Relaxed crystal structures

MoNi6Al (Fm-3m), relaxed in r2SCAN:
{"group": "Fm-3m", "cell": {"a": 7.121}, "sites": [["Ni", "24d", 0, 0.25, 0.25], ["Mo", "4a", 0, 0, 0], ["Al", "4b", 0.5, 0.5, 0.5]]}

VNi6Rh (Cmmm), relaxed in r2SCAN:
{"group": "Cmmm", "cell": {"a": 4.988, "b": 9.961, "c": 3.597}, "sites": [["V", "2a", 0, 0, 0], ["Rh", "2b", 0.5, 0, 0], ["Ni", "4i", 0, 0.2446, 0], ["Ni", "8q", 0.2458, 0.1272, 0.5]]}
